Relaxed crystal structures

MgZnAs4 (F222), relaxed in r2SCAN:
{"group": "F222", "cell": {"a": 11.195, "b": 10.815, "c": 4.51}, "sites": [["Mg", "4a", 0, 0, 0], ["Zn", "4c", 0.25, 0.25, 0.25], ["As", "16k", 0.3453, 0.8983, 0.1148]]}

MgCdAs4 (F222), relaxed in r2SCAN:
{"group": "F222", "cell": {"a": 11.241, "b": 11.377, "c": 4.658}, "sites": [["Mg", "4a", 0, 0, 0], ["Cd", "4c", 0.25, 0.25, 0.25], ["As", "16k", 0.3461, 0.9058, 0.1253]]}

MgZnAs4 (F222), relaxed in r2SCAN:
{"group": "F222", "cell": {"a": 11.078, "b": 10.947, "c": 13.475}, "sites": [["Zn", "4a", 0, 0, 0], ["Mg", "4d", 0.25, 0.25, 0.75], ["Mg", "8g", 0, 0, 0.333], ["Zn", "8h", 0.25, 0.25, 0.0839], ["As", "16k", 0.3429, 0.8989, 0.0386], ["As", "16k", 0.3535, 0.9057, 0.3782], ["As", "16k", 0.3461, 0.8963, 0.7049]]}

MgHgAs4 (C2), relaxed in r2SCAN:
{"group": "C2", "cell": {"a": 4.697, "b": 11.236, "c": 6.286, "beta": 114.56}, "sites": [["Mg", "2a", 0, 0, 0], ["Hg", "2b", 0, 0.783, 0.5], ["As", "4c", 0.0482, 0.3284, 0.8235], ["As", "4c", 0.2153, 0.6373, 0.1947]]}

MgZnAs4 (P2221), relaxed in r2SCAN:
{"group": "P222_1", "cell": {"a": 7.815, "b": 8.981, "c": 7.762}, "sites": [["Zn", "2d", 0.5, 0.0643, 0.25], ["Zn", "2c", 0, 0.1835, 0.25], ["Mg", "2d", 0.5, 0.5601, 0.25], ["Mg", "2c", 0, 0.6946, 0.25], ["As", "2a", 0.0577, 0, 0], ["As", "4e", 0.2606, 0.1186, 0.8028], ["As", "4e", 0.4465, 0.246, 0.0088], ["As", "4e", 0.2401, 0.3686, 0.1988], ["As", "2b", 0.0494, 0.5, 0]]}

MgCdAs4 (P2221), relaxed in r2SCAN:
{"group": "P222_1", "cell": {"a": 8.002, "b": 9.308, "c": 8.005}, "sites": [["Cd", "2d", 0.5, 0.062, 0.25], ["Cd", "2c", 0, 0.1887, 0.25], ["Mg", "2d", 0.5, 0.563, 0.25], ["Mg", "2c", 0, 0.686, 0.25], ["As", "2a", 0.0618, 0, 0], ["As", "4e", 0.2505, 0.1275, 0.8108], ["As", "4e", 0.4403, 0.2528, 0.0013], ["As", "4e", 0.2493, 0.3777, 0.1911], ["As", "2b", 0.0572, 0.5, 0]]}

MgCdAs4 (F222), relaxed in r2SCAN:
{"group": "F222", "cell": {"a": 11.33, "b": 11.302, "c": 23.267}, "sites": [["Cd", "4a", 0, 0, 0], ["Cd", "8g", 0, 0, 0.3997], ["Cd", "8h", 0.25, 0.25, 0.0514], ["Mg", "4c", 0.25, 0.25, 0.25], ["Mg", "8g", 0, 0, 0.2014], ["Mg", "8h", 0.25, 0.25, 0.6503], ["As", "16k", 0.3425, 0.9052, 0.0253], ["As", "16k", 0.3458, 0.9015, 0.2254], ["As", "16k", 0.3461, 0.9051, 0.4237], ["As", "16k", 0.345, 0.9049, 0.627], ["As", "16k", 0.3456, 0.9061, 0.8235]]}

MgCdAs4 (P21/c), relaxed in r2SCAN:
{"group": "P2_1/c", "cell": {"a": 9.832, "b": 8.054, "c": 8.437, "beta": 102.45}, "sites": [["Cd", "4e", 0.0758, 0.7469, 0.3897], ["Mg", "4e", 0.3886, 0.1062, 0.224], ["As", "4e", 0.3786, 0.4345, 0.2148], ["As", "4e", 0.2382, 0.0186, 0.4421], ["As", "4e", 0.25, 0.4892, 0.4273], ["As", "4e", 0.0863, 0.2605, 0.4001]]}

MgCdAs4 (Pc), relaxed in r2SCAN:
{"group": "Pc", "cell": {"a": 5.584, "b": 5.665, "c": 10.31, "beta": 90.02}, "sites": [["Cd", "2a", 0.26, 0.8608, 0.149], ["Mg", "2a", 0.7618, 0.6484, 0.8501], ["As", "2a", 0.5999, 0.1911, 0.128], ["As", "2a", 0.0977, 0.3198, 0.8686], ["As", "2a", 0.9114, 0.0116, 0.9923], ["As", "2a", 0.415, 0.4956, 0.0016]]}

MgCdAs4 (F222), relaxed in r2SCAN:
{"group": "F222", "cell": {"a": 11.302, "b": 11.322, "c": 32.564}, "sites": [["Cd", "4a", 0, 0, 0], ["Cd", "8g", 0, 0, 0.4276], ["Cd", "8h", 0.25, 0.25, 0.0363], ["Cd", "8h", 0.25, 0.25, 0.6083], ["Mg", "4d", 0.25, 0.25, 0.75], ["Mg", "8g", 0, 0, 0.144], ["Mg", "8g", 0, 0, 0.285], ["Mg", "8h", 0.25, 0.25, 0.1796], ["As", "16k", 0.3436, 0.906, 0.0182], ["As", "16k", 0.3441, 0.9046, 0.1624], ["As", "16k", 0.3477, 0.9051, 0.3024], ["As", "16k", 0.3453, 0.9067, 0.4453], ["As", "16k", 0.345, 0.9041, 0.5908], ["As", "16k", 0.3466, 0.9026, 0.7326], ["As", "16k", 0.3454, 0.9052, 0.8733]]}
